Relaxed structures from a DFT study of these cases:
- bis(tert-butylimido)bis(dimethylamido)molybdenum adsorbed on a full inhibitor layer of trimethoxy(propyl)silane (bound by Si(nPr)(OMe)3 → SiC5H13O2* + CH2O* + ½ H2; 2.0 per nm²) on bare W(110)
- the reaction [CH2O]* + Mo(NtBu)2(NMe2)2 → NMe2* + [CH2O]Mo(NtBu)2(NMe2)* (Mo(NtBu)2(NMe2)2 = bis(tert-butylimido)bis(dimethylamido)molybdenum) at a full inhibitor layer of trimethoxy(propyl)silane (bound by Si(nPr)(OMe)3 → SiC5H13O2* + CH2O* + ½ H2; 2.0 per nm²) on bare W(110)
- the reaction Mo(NtBu)2(NMe2)2 → Mo(NtBu)2(NMe2)* + NMe2* (Mo(NtBu)2(NMe2)2 = bis(tert-butylimido)bis(dimethylamido)molybdenum) at a full inhibitor layer of trimethoxy(propyl)silane (bound by Si(nPr)(OMe)3 → SiC5H13O2* + CH2O* + ½ H2; 2.0 per nm²) on bare W(110)
- the reaction Mo(NtBu)2(NMe2)2 → Mo(NtBu)(NMe2)2* + NtBu* (Mo(NtBu)2(NMe2)2 = bis(tert-butylimido)bis(dimethylamido)molybdenum) at a full inhibitor layer of trimethoxy(propyl)silane (bound by Si(nPr)(OMe)3 → SiC5H13O2* + CH2O* + ½ H2; 2.0 per nm²) on bare W(110)
- bis(tert-butylimido)bis(dimethylamido)molybdenum adsorbed on a full inhibitor layer of trimethoxy(propyl)silane (bound by Si(nPr)(OMe)3 → SiC5H13O2* + CH2O* + ½ H2; 2.0 per nm²), less one molecule per cell, on bare W(110)
- the reaction Mo(NtBu)2(NMe2)2 → Mo(NtBu)2(NMe2)* + NMe2* (Mo(NtBu)2(NMe2)2 = bis(tert-butylimido)bis(dimethylamido)molybdenum) at a full inhibitor layer of trimethoxy(propyl)silane (bound by Si(nPr)(OMe)3 → SiC5H13O2* + CH2O* + ½ H2; 2.0 per nm²), less one molecule per cell, on bare W(110)
- the reaction [CH2O]* + Mo(NtBu)2(NMe2)2 → NMe2* + [CH2O]Mo(NtBu)2(NMe2)* (Mo(NtBu)2(NMe2)2 = bis(tert-butylimido)bis(dimethylamido)molybdenum) at a full inhibitor layer of trimethoxy(propyl)silane (bound by Si(nPr)(OMe)3 → SiC5H13O2* + CH2O* + ½ H2; 2.0 per nm²), less one molecule per cell, on bare W(110)
- the reaction Mo(NtBu)2(NMe2)2 → Mo(NtBu)(NMe2)2* + NtBu* (Mo(NtBu)2(NMe2)2 = bis(tert-butylimido)bis(dimethylamido)molybdenum) at a full inhibitor layer of trimethoxy(propyl)silane (bound by Si(nPr)(OMe)3 → SiC5H13O2* + CH2O* + ½ H2; 2.0 per nm²), less one molecule per cell, on bare W(110)

They can include metastable forms and reference structures, such as a clean host or a free molecule. Learned potentials proposed many of the starting structures, and made any amorphous part.

A slab (C12H30O6Si2W84), relaxed in r2SCAN+rVV10 with the first 42 atoms held:
134
Lattice="12.9382 0 0 -5.9863 11.47 0 0 0 27.5" pbc="T T F"
W 3.862 0.273 6
W 11.586 0.819 6
W 6.373 1.365 6
W 1.159 1.912 6
W 8.883 2.458 6
W 3.669 3.004 6
W -1.545 3.55 6
W 6.179 4.096 6
W 0.965 4.643 6
W 8.69 5.189 6
W 3.476 5.735 6
W -1.738 6.281 6
W 5.986 6.827 6
W 0.772 7.374 6
W 8.497 7.92 6
W 3.283 8.466 6
W -1.931 9.012 6
W 5.793 9.558 6
W 0.579 10.104 6
W -4.635 10.651 6
W 3.09 11.197 6
W 0 0 8.235
W 7.724 0.546 8.235
W 2.51 1.092 8.235
W 10.235 1.639 8.235
W 5.021 2.185 8.235
W -0.193 2.731 8.235
W 7.531 3.277 8.235
W 2.317 3.823 8.235
W 10.042 4.37 8.235
W 4.828 4.916 8.235
W -0.386 5.462 8.235
W 7.338 6.008 8.235
W 2.124 6.554 8.235
W -3.09 7.101 8.235
W 4.635 7.647 8.235
W -0.579 8.193 8.235
W 7.145 8.739 8.235
W 1.931 9.285 8.235
W -3.283 9.832 8.235
W 4.441 10.378 8.235
W -0.772 10.924 8.235
W 0.962 4.664 10.448
W 5.774 9.559 10.449
W 3.862 0.276 10.496
W 11.577 0.818 10.463
W 6.373 1.355 10.471
W 1.155 1.924 10.468
W 8.884 2.462 10.466
W 3.675 2.989 10.476
W -1.548 3.548 10.471
W 6.171 4.092 10.469
W 8.706 5.207 10.489
W 3.49 5.735 10.486
W -1.733 6.29 10.46
W 6.022 6.83 10.464
W 0.808 7.374 10.451
W 8.501 7.926 10.506
W 3.273 8.459 10.477
W -1.941 9.009 10.479
W 0.566 10.108 10.477
W -4.654 10.651 10.463
W 3.076 11.191 10.477
W 7.719 0.554 12.616
W 10.233 1.623 12.641
W -0.205 2.731 12.632
W 7.58 3.289 12.61
W 10.072 4.361 12.619
W 4.836 4.938 12.639
W -0.378 5.431 12.6
W -0.537 8.139 12.584
W 4.463 10.383 12.621
W 6.929 11.465 12.598
W 2.448 1.096 12.705
W 5.04 2.179 12.707
W 2.331 3.824 12.66
W 7.336 5.968 12.657
W 2.12 6.511 12.73
W 4.625 7.664 12.666
W 1.929 9.317 12.697
W -3.294 9.871 12.66
W -0.785 10.94 12.675
W -3.03 7.139 12.756
W 7.137 8.802 12.757
O 8.334 6.982 14.191
C -1.918 8.566 14.349
O -2.044 10.008 14.306
H -0.806 8.375 14.579
Si 3.104 2.792 14.809
Si 3.442 7.88 14.847
C 7.716 8.179 14.767
O 2.579 1.125 14.936
O 4.799 2.421 14.885
O 2.314 9.211 14.859
O 2.235 6.631 14.968
H -2.418 8.164 15.237
H -4.47 8.721 15.346
H 6.915 7.847 15.428
H 0.375 5.921 15.455
H -4.717 11.132 15.507
H 0.594 1.304 15.555
H 6.474 1.484 15.58
H 2.51 11.143 15.558
H 4.97 0.529 15.734
C 1.488 0.702 15.756
C 5.413 1.524 15.827
C 1.091 6.659 15.824
H 0.63 7.65 15.815
C 2.031 10.2 15.845
H 0.948 10.344 15.884
H 2.823 4.662 16.291
H 1.509 3.536 16.447
C 2.607 3.599 16.439
H 5.217 7.318 16.368
C 4.332 7.949 16.514
H 4.729 8.971 16.611
H 1.772 0.786 16.808
H 5.275 1.91 16.836
H 1.389 6.4 16.84
H 2.405 9.874 16.817
H 3.36 6.458 17.717
C 3.171 3.142 17.789
C 3.648 7.509 17.81
H 3.183 2.05 17.864
H 4.214 3.463 17.87
H 2.718 8.063 17.977
H 1.339 3.371 18.925
H 2.368 4.801 18.936
H 5.479 7.099 18.891
C 2.377 3.709 18.962
C 4.557 7.67 19.024
H 4.836 8.717 19.166
H 2.799 3.401 19.922
H 4.073 7.323 19.939

A slab (C24H60MoN4O6Si2W84), relaxed in r2SCAN+rVV10 with the first 42 atoms held:
181
Lattice="12.9382 0 0 -5.9863 11.47 0 0 0 30" pbc="T T F"
W 3.862 0.273 6
W 11.586 0.819 6
W 6.373 1.365 6
W 1.159 1.912 6
W 8.883 2.458 6
W 3.669 3.004 6
W -1.545 3.55 6
W 6.179 4.096 6
W 0.965 4.643 6
W 8.69 5.189 6
W 3.476 5.735 6
W -1.738 6.281 6
W 5.986 6.827 6
W 0.772 7.374 6
W 8.497 7.92 6
W 3.283 8.466 6
W -1.931 9.012 6
W 5.793 9.558 6
W 0.579 10.104 6
W -4.635 10.651 6
W 3.09 11.197 6
W 0 0 8.235
W 7.724 0.546 8.235
W 2.51 1.092 8.235
W 10.235 1.639 8.235
W 5.021 2.185 8.235
W -0.193 2.731 8.235
W 7.531 3.277 8.235
W 2.317 3.823 8.235
W 10.042 4.37 8.235
W 4.828 4.916 8.235
W -0.386 5.462 8.235
W 7.338 6.008 8.235
W 2.124 6.554 8.235
W -3.09 7.101 8.235
W 4.635 7.647 8.235
W -0.579 8.193 8.235
W 7.145 8.739 8.235
W 1.931 9.285 8.235
W -3.283 9.832 8.235
W 4.441 10.378 8.235
W -0.772 10.924 8.235
W 1.161 1.923 10.448
W 0.97 4.655 10.449
W 5.997 6.818 10.442
W 0.805 7.373 10.447
W 5.77 9.547 10.436
W -4.645 10.657 10.427
W 3.875 0.282 10.481
W 11.567 0.807 10.456
W 6.393 1.39 10.511
W 8.884 2.477 10.508
W 3.687 2.998 10.482
W -1.561 3.519 10.473
W 6.179 4.099 10.511
W 8.682 5.169 10.527
W 3.483 5.728 10.487
W -1.737 6.272 10.462
W 8.498 7.903 10.458
W 3.27 8.462 10.48
W -1.938 9.009 10.452
W 0.573 10.109 10.472
W 3.084 11.207 10.501
W 6.931 11.465 12.531
W 7.682 0.571 12.613
W -0.202 2.711 12.57
W -0.315 5.461 12.571
W -0.56 8.133 12.576
W 7.158 8.78 12.564
W -3.308 9.827 12.593
W -0.798 10.923 12.644
W 2.442 1.067 12.657
W 5.023 2.184 12.74
W 2.38 3.772 12.688
W 10.18 4.373 12.695
W 4.842 4.91 12.657
W 7.336 6.035 12.684
W 2.152 6.463 12.72
W -3.065 7.189 12.693
W 4.568 7.678 12.66
W 1.897 9.298 12.695
W 4.423 10.351 12.687
W 10.23 1.615 12.857
W 7.533 3.346 12.975
O 8.473 6.685 14.344
C -1.992 8.579 14.324
O -2.071 10.015 14.251
C 7.379 7.561 14.414
N 10.522 0.033 14.461
H 7.729 8.65 14.534
H 12.63 0.405 14.627
H -0.878 8.353 14.552
H -0.677 2.888 14.727
O 2.369 0.976 14.841
H 0.062 4.549 14.757
O 4.647 2.126 14.935
Si 2.965 2.625 14.878
N -2.073 4.51 14.889
Si 3.398 7.898 14.852
O 2.032 9.006 14.862
H 2.499 11.283 14.917
N 7.656 3.637 15.006
O 2.435 6.483 15.017
Mo 9.472 3.027 15.122
C -0.756 3.917 15.142
H 5.844 5.695 15.06
C 11.758 0.08 15.231
H -2.495 8.233 15.231
H 4.666 0.079 15.283
H 4.964 4.194 15.336
H 6.732 7.332 15.257
H -4.424 10.642 15.344
C 3.461 11.295 15.432
H -1.334 6.363 15.529
H 0.47 6.805 15.531
H 0.607 10.331 15.454
C 5.059 0.997 15.711
H 6.148 0.981 15.711
H -3.082 6.175 15.69
H 6.004 10.581 15.687
C 1.958 0.057 15.843
C 5.662 4.897 15.782
C -2.135 5.669 15.787
C 1.159 9.494 15.878
H 11.682 0.852 16.007
C 1.379 6.381 15.959
H 3.598 10.351 15.958
H 9.438 0.631 16.158
H -0.597 3.792 16.219
C 6.948 4.215 16.197
H 1.213 5.331 16.18
H 0.449 8.728 16.188
H 8.048 6.098 16.3
H 5.05 8.92 16.309
H 1.18 0.505 16.466
H 4.977 7.211 16.491
C 4.343 8.102 16.496
H -3.185 11.232 16.47
H 1.381 3.1 16.632
H 4.692 1.092 16.738
C 2.471 2.975 16.699
H 5.19 5.331 16.66
H 1.729 9.826 16.746
N 9.972 2.513 16.785
H -1.999 5.338 16.825
C 7.808 5.254 16.931
H 1.634 6.902 16.884
H 5.698 2.645 17.029
H 3.165 5.011 16.976
H 2.599 2.034 17.249
C 6.635 3.133 17.242
H 7.437 2.395 17.287
H 8.728 4.796 17.285
H -0.485 1.712 17.619
C 3.055 4.095 17.557
H 7.251 5.616 17.8
H 4.066 3.818 17.863
C 3.778 8.258 17.913
H 10.501 0.038 17.984
H 3.18 9.17 17.998
C 10.387 2.219 18.145
H -0.704 3.368 18.202
H 6.544 3.596 18.226
H 3.109 7.426 18.152
C -1.029 2.334 18.33
H 8.889 0.652 18.386
H 1.228 4.746 18.535
C 9.959 0.796 18.551
C 2.221 4.374 18.802
H 5.57 9.141 18.756
H 10.038 4.232 18.893
H 5.49 7.388 18.92
C 4.895 8.304 18.952
H 8.652 3.15 19.087
C 9.738 3.209 19.127
H -0.748 2.021 19.339
H 2.077 3.465 19.392
H 2.694 5.121 19.445
H 10.169 0.641 19.612
H 4.503 8.418 19.965
H 10.062 2.986 20.147

A slab (C24H60MoN4O6Si2W84), relaxed in r2SCAN+rVV10 with the first 42 atoms held:
181
Lattice="12.9382 0 0 -5.9863 11.47 0 0 0 30" pbc="T T F"
W 3.862 0.273 6
W 11.586 0.819 6
W 6.373 1.365 6
W 1.159 1.912 6
W 8.883 2.458 6
W 3.669 3.004 6
W -1.545 3.55 6
W 6.179 4.096 6
W 0.965 4.643 6
W 8.69 5.189 6
W 3.476 5.735 6
W -1.738 6.281 6
W 5.986 6.827 6
W 0.772 7.374 6
W 8.497 7.92 6
W 3.283 8.466 6
W -1.931 9.012 6
W 5.793 9.558 6
W 0.579 10.104 6
W -4.635 10.651 6
W 3.09 11.197 6
W 0 0 8.235
W 7.724 0.546 8.235
W 2.51 1.092 8.235
W 10.235 1.639 8.235
W 5.021 2.185 8.235
W -0.193 2.731 8.235
W 7.531 3.277 8.235
W 2.317 3.823 8.235
W 10.042 4.37 8.235
W 4.828 4.916 8.235
W -0.386 5.462 8.235
W 7.338 6.008 8.235
W 2.124 6.554 8.235
W -3.09 7.101 8.235
W 4.635 7.647 8.235
W -0.579 8.193 8.235
W 7.145 8.739 8.235
W 1.931 9.285 8.235
W -3.283 9.832 8.235
W 4.441 10.378 8.235
W -0.772 10.924 8.235
W 1.155 1.922 10.447
W 0.971 4.661 10.439
W 0.811 7.381 10.442
W 5.768 9.549 10.444
W -4.65 10.642 10.439
W 3.869 0.278 10.478
W 11.566 0.807 10.458
W 6.392 1.387 10.503
W 8.885 2.482 10.498
W 3.679 2.997 10.474
W -1.559 3.525 10.47
W 6.166 4.09 10.484
W 8.689 5.177 10.517
W 3.483 5.737 10.486
W -1.736 6.274 10.461
W 6.007 6.829 10.461
W 8.502 7.909 10.48
W 3.275 8.473 10.482
W -1.938 9.007 10.461
W 0.576 10.116 10.478
W 3.079 11.214 10.501
W 6.95 11.459 12.522
W 7.694 0.584 12.637
W -0.18 2.74 12.565
W 4.828 4.932 12.641
W -0.328 5.457 12.553
W 7.318 6.013 12.602
W -0.545 8.139 12.57
W -3.282 9.86 12.603
W 2.453 1.073 12.658
W 5.014 2.182 12.707
W 2.357 3.785 12.678
W 2.136 6.486 12.708
W -3.031 7.156 12.724
W 4.58 7.703 12.686
W 7.147 8.79 12.689
W 1.916 9.327 12.712
W 4.432 10.379 12.686
W -0.778 10.936 12.653
W 10.235 1.624 12.814
W 10.178 4.35 12.757
W 7.507 3.375 12.88
O 8.251 7.101 14.118
C -1.96 8.576 14.322
O -2.067 10.01 14.273
N 10.707 0.098 14.432
H -0.09 0.47 14.512
H -0.838 8.379 14.54
C 7.665 8.29 14.743
Si 3.022 2.641 14.839
O 2.451 1.009 14.869
O 4.709 2.188 14.916
N 7.512 3.769 14.94
H 4.938 4.43 14.866
Si 3.385 7.83 14.9
O 2.098 9.029 14.891
H -0.922 2.738 14.97
H -0.134 4.327 15.031
N -2.253 4.396 14.961
H 5.747 6.033 14.985
O 2.319 6.473 14.992
C 11.989 0.094 15.121
Mo 9.207 2.956 15.118
H 2.747 11.367 15.114
H -2.44 8.208 15.234
H 4.827 0.139 15.262
H 0.333 6.892 15.316
H -4.495 8.779 15.336
C -0.998 3.753 15.383
H 6.855 7.965 15.4
C 5.503 5.114 15.522
H -3.221 6.187 15.484
H -1.458 6.241 15.535
H 6.237 10.571 15.52
H -4.414 10.747 15.47
C 3.76 11.211 15.473
C 5.163 1.077 15.699
H 6.253 1.12 15.715
C -2.336 5.628 15.748
H 1.045 10.581 15.713
H 3.899 10.174 15.752
C 2.039 0.15 15.919
H 11.98 0.821 15.943
C 1.185 6.475 15.854
C 6.748 4.427 16.049
H 7.95 6.233 16.029
C 1.316 9.555 15.954
H 0.966 5.452 16.144
H 0.396 8.98 16.08
H 9.898 0.374 16.34
H 4.83 5.369 16.341
H 1.389 3.28 16.429
C 2.485 3.316 16.53
H -0.964 3.671 16.478
H 2.729 4.383 16.49
H 5.177 7.579 16.534
H -3.09 11.298 16.513
H 1.318 0.664 16.562
H 4.779 1.152 16.72
C 7.609 5.49 16.734
C 4.149 7.928 16.679
N 9.489 2.377 16.802
H -2.354 5.402 16.822
H 1.378 7.06 16.751
H 5.436 2.942 16.909
H 1.889 9.532 16.886
H 4.271 8.975 16.971
C 6.356 3.446 17.152
H 8.463 5.023 17.222
H 7.151 2.723 17.312
H 7.009 5.992 17.497
H 3.31 6.149 17.613
H 11.278 0.481 17.939
C 2.848 2.777 17.921
C 3.566 7.178 17.884
H 2.691 1.698 17.981
H -1.022 2.133 17.972
H 8.798 0.066 18.081
H 3.906 2.944 18.124
H 6.196 4 18.082
C 9.748 2.028 18.187
H 2.628 7.645 18.203
C 11.165 1.464 18.398
H 7.718 1.352 18.636
C 8.74 0.974 18.682
H 10.322 4.051 18.728
H 5.449 6.643 18.817
H 0.956 3.285 18.863
C 2.025 3.462 19.01
H 8.603 3.703 18.971
H 2.184 4.544 18.993
C 9.608 3.29 19.051
C 4.522 7.161 19.072
H 4.787 8.178 19.373
H 11.37 1.359 19.466
H 8.96 0.711 19.72
H 4.083 6.656 19.935
H 2.29 3.1 20.006
H 9.805 3.056 20.1

A slab (C12H30O6Si2W84), relaxed in r2SCAN+rVV10 with the first 42 atoms held:
134
Lattice="12.9382 0 0 -5.9863 11.47 0 0 0 27.5" pbc="T T F"
W 3.862 0.273 6
W 11.586 0.819 6
W 6.373 1.365 6
W 1.159 1.912 6
W 8.883 2.458 6
W 3.669 3.004 6
W -1.545 3.55 6
W 6.179 4.096 6
W 0.965 4.643 6
W 8.69 5.189 6
W 3.476 5.735 6
W -1.738 6.281 6
W 5.986 6.827 6
W 0.772 7.374 6
W 8.497 7.92 6
W 3.283 8.466 6
W -1.931 9.012 6
W 5.793 9.558 6
W 0.579 10.104 6
W -4.635 10.651 6
W 3.09 11.197 6
W 0 0 8.235
W 7.724 0.546 8.235
W 2.51 1.092 8.235
W 10.235 1.639 8.235
W 5.021 2.185 8.235
W -0.193 2.731 8.235
W 7.531 3.277 8.235
W 2.317 3.823 8.235
W 10.042 4.37 8.235
W 4.828 4.916 8.235
W -0.386 5.462 8.235
W 7.338 6.008 8.235
W 2.124 6.554 8.235
W -3.09 7.101 8.235
W 4.635 7.647 8.235
W -0.579 8.193 8.235
W 7.145 8.739 8.235
W 1.931 9.285 8.235
W -3.283 9.832 8.235
W 4.441 10.378 8.235
W -0.772 10.924 8.235
W 0.962 4.664 10.449
W 5.773 9.559 10.449
W 3.862 0.277 10.497
W 11.577 0.817 10.464
W 6.373 1.354 10.472
W 1.155 1.924 10.469
W 8.883 2.461 10.467
W 3.675 2.991 10.476
W -1.548 3.547 10.471
W 6.171 4.092 10.469
W 8.706 5.206 10.49
W 3.49 5.735 10.486
W -1.733 6.289 10.461
W 6.022 6.83 10.464
W 0.809 7.375 10.452
W 8.502 7.926 10.506
W 3.273 8.46 10.475
W -1.941 9.009 10.479
W 0.566 10.108 10.477
W -4.654 10.651 10.463
W 3.076 11.191 10.476
W 7.715 0.551 12.617
W 10.232 1.623 12.642
W -0.205 2.732 12.633
W 7.578 3.29 12.61
W 10.069 4.36 12.62
W 4.836 4.939 12.64
W -0.381 5.431 12.598
W -0.538 8.14 12.584
W 4.461 10.382 12.62
W 6.927 11.465 12.598
W 2.449 1.098 12.704
W 5.039 2.181 12.707
W 2.33 3.825 12.66
W 7.335 5.968 12.658
W 2.12 6.512 12.727
W 4.624 7.665 12.665
W 1.931 9.32 12.699
W -3.295 9.872 12.658
W -0.784 10.939 12.676
W -3.031 7.141 12.755
W 7.138 8.804 12.758
O 8.331 6.988 14.188
C -1.917 8.564 14.349
O -2.046 10.007 14.305
H -0.804 8.376 14.58
Si 3.102 2.79 14.81
Si 3.438 7.876 14.847
C 7.719 8.186 14.768
O 2.574 1.124 14.937
O 4.797 2.423 14.887
O 2.3 9.202 14.863
O 2.237 6.624 14.967
H -2.417 8.162 15.236
H -4.463 8.727 15.343
H 6.919 7.858 15.431
H 0.392 5.883 15.462
H -4.754 11.153 15.493
H 0.597 1.34 15.572
H 6.473 1.491 15.585
H 2.487 11.139 15.551
H 4.971 0.534 15.74
C 1.478 0.714 15.757
C 5.412 1.53 15.831
C 1.099 6.63 15.831
H 0.623 7.614 15.832
C 2.024 10.191 15.85
H 0.941 10.323 15.908
H 2.805 4.663 16.285
H 1.503 3.527 16.446
C 2.6 3.598 16.437
H 5.216 7.308 16.352
C 4.334 7.94 16.509
H 4.733 8.96 16.609
H 1.769 0.773 16.808
H 5.272 1.919 16.838
H 1.409 6.369 16.843
H 2.418 9.874 16.817
H 3.371 6.441 17.708
C 3.167 3.152 17.789
C 3.66 7.491 17.808
H 3.183 2.061 17.87
H 4.209 3.478 17.868
H 2.732 8.044 17.986
H 1.334 3.382 18.922
H 2.358 4.816 18.926
H 5.5 7.072 18.87
C 2.371 3.724 18.958
C 4.579 7.642 19.015
H 4.859 8.687 19.163
H 2.792 3.423 19.92
H 4.103 7.287 19.932

A slab (C24H60MoN4O6Si2W84), relaxed in r2SCAN+rVV10 with the first 42 atoms held:
181
Lattice="12.9382 0 0 -5.9863 11.47 0 0 0 30" pbc="T T F"
W 3.862 0.273 6
W 11.586 0.819 6
W 6.373 1.365 6
W 1.159 1.912 6
W 8.883 2.458 6
W 3.669 3.004 6
W -1.545 3.55 6
W 6.179 4.096 6
W 0.965 4.643 6
W 8.69 5.189 6
W 3.476 5.735 6
W -1.738 6.281 6
W 5.986 6.827 6
W 0.772 7.374 6
W 8.497 7.92 6
W 3.283 8.466 6
W -1.931 9.012 6
W 5.793 9.558 6
W 0.579 10.104 6
W -4.635 10.651 6
W 3.09 11.197 6
W 0 0 8.235
W 7.724 0.546 8.235
W 2.51 1.092 8.235
W 10.235 1.639 8.235
W 5.021 2.185 8.235
W -0.193 2.731 8.235
W 7.531 3.277 8.235
W 2.317 3.823 8.235
W 10.042 4.37 8.235
W 4.828 4.916 8.235
W -0.386 5.462 8.235
W 7.338 6.008 8.235
W 2.124 6.554 8.235
W -3.09 7.101 8.235
W 4.635 7.647 8.235
W -0.579 8.193 8.235
W 7.145 8.739 8.235
W 1.931 9.285 8.235
W -3.283 9.832 8.235
W 4.441 10.378 8.235
W -0.772 10.924 8.235
W 5.995 6.818 10.436
W 0.797 7.379 10.449
W -4.631 10.666 10.431
W 3.868 0.282 10.492
W 11.581 0.806 10.496
W 6.4 1.374 10.474
W 1.155 1.902 10.466
W 8.896 2.472 10.492
W 3.66 2.996 10.469
W -1.563 3.525 10.47
W 6.184 4.101 10.489
W 0.975 4.653 10.454
W 8.683 5.18 10.507
W 3.492 5.737 10.462
W -1.743 6.278 10.464
W 8.5 7.912 10.472
W 3.265 8.457 10.48
W -1.928 9.017 10.467
W 5.78 9.557 10.469
W 0.569 10.113 10.476
W 3.092 11.202 10.509
W 7.703 0.551 12.605
W -0.183 2.782 12.566
W 2.338 3.819 12.579
W 4.847 4.913 12.619
W -0.355 5.478 12.569
W -0.55 8.149 12.594
W 7.178 8.742 12.574
W -3.339 9.867 12.612
W 12.904 0.001 12.664
W 2.441 1.088 12.736
W 4.962 2.186 12.682
W 10.113 4.385 12.714
W 7.323 6.005 12.698
W 2.116 6.524 12.702
W -3.063 7.195 12.697
W 4.577 7.642 12.671
W 1.918 9.299 12.709
W 4.419 10.291 12.686
W -0.798 10.953 12.676
W 7.55 3.28 12.803
W 10.263 1.592 12.884
N 11.336 0.094 14.046
O -1.998 10.048 14.217
O 8.515 6.543 14.331
C -1.976 8.615 14.322
C 7.417 7.408 14.449
H -0.578 3.155 14.637
H -0.869 8.357 14.57
H 7.781 8.454 14.606
H -0.091 4.936 14.66
H 6.605 1.027 14.939
N -2.186 4.552 14.881
O 2.196 6.551 14.941
Si 3.411 7.787 14.876
O 2.285 9.131 14.916
O 2.588 1.022 15.003
Si 3.907 2.16 15.007
N 7.396 2.994 14.975
Mo 9.43 2.989 15.048
C -0.797 4.161 15.043
H 7.368 10.225 15.129
H 8.339 1.127 15.206
H 2.118 3.84 15.203
H 3.688 4.584 15.243
H -2.503 8.31 15.231
H 6.744 7.105 15.253
H 5.899 9.282 15.282
H 0.314 1.327 15.466
C 7.369 1.616 15.463
H 0.255 6.969 15.51
H -3.927 10.581 15.54
C 5.62 11.385 15.521
H 5.705 4.121 15.561
H -1.837 6.502 15.602
C 3.118 3.756 15.682
C 6.445 10.126 15.692
H 7.264 4.927 15.763
H 0.432 9.27 15.846
C 6.747 3.971 15.851
C -2.39 5.604 15.888
C 1.181 6.575 15.934
H 3.792 10.334 15.891
H 1.428 10.73 15.87
H 9.5 5.851 15.997
C 1.451 9.647 15.956
C -3.45 11.448 15.98
C -0.544 1.081 16.095
H -0.532 4.06 16.108
O 4.841 1.564 16.248
H 11.754 1.949 16.219
H 1.015 5.561 16.294
H -2.449 11.162 16.29
C 4.352 11.156 16.325
H 9.723 0.575 16.384
H 7.247 1.557 16.542
H 4.444 6.429 16.509
H 5.259 7.955 16.472
C 4.264 7.515 16.567
H 6.681 9.95 16.746
H 1.953 0.318 16.838
N 9.648 2.813 16.838
H -2.002 5.243 16.844
H 1.489 7.191 16.775
H 6.796 3.633 16.889
H 1.851 9.37 16.931
H -0.179 0.807 17.088
C 3 4.004 17.19
H 4.635 10.884 17.347
H 2.845 5.072 17.377
H 0.907 3.541 17.484
C 4.843 1.383 17.637
H 1.953 2.158 17.679
H 3.959 3.771 17.663
H 5.351 0.439 17.872
C 1.881 3.229 17.868
C 3.774 7.852 17.981
H 3.84 1.343 18.07
H 5.395 2.19 18.135
H 3.621 8.931 18.077
H 2.81 7.381 18.196
C 9.653 2.909 18.277
H 8.152 4.494 18.301
H -1.183 3.446 18.4
H 9.029 0.829 18.502
H 9.804 5.08 18.52
H 11.444 1.72 18.624
H 7.701 1.996 18.604
C 11.069 2.72 18.84
C 9.116 4.27 18.76
C 8.743 1.814 18.87
H 1.875 3.383 18.95
H 5.75 7.878 18.872
H 4.938 6.316 18.972
C 4.782 7.397 19.032
H 8.985 4.25 19.845
H 11.065 2.863 19.923
H 8.819 1.814 19.961
H 4.449 7.634 20.045
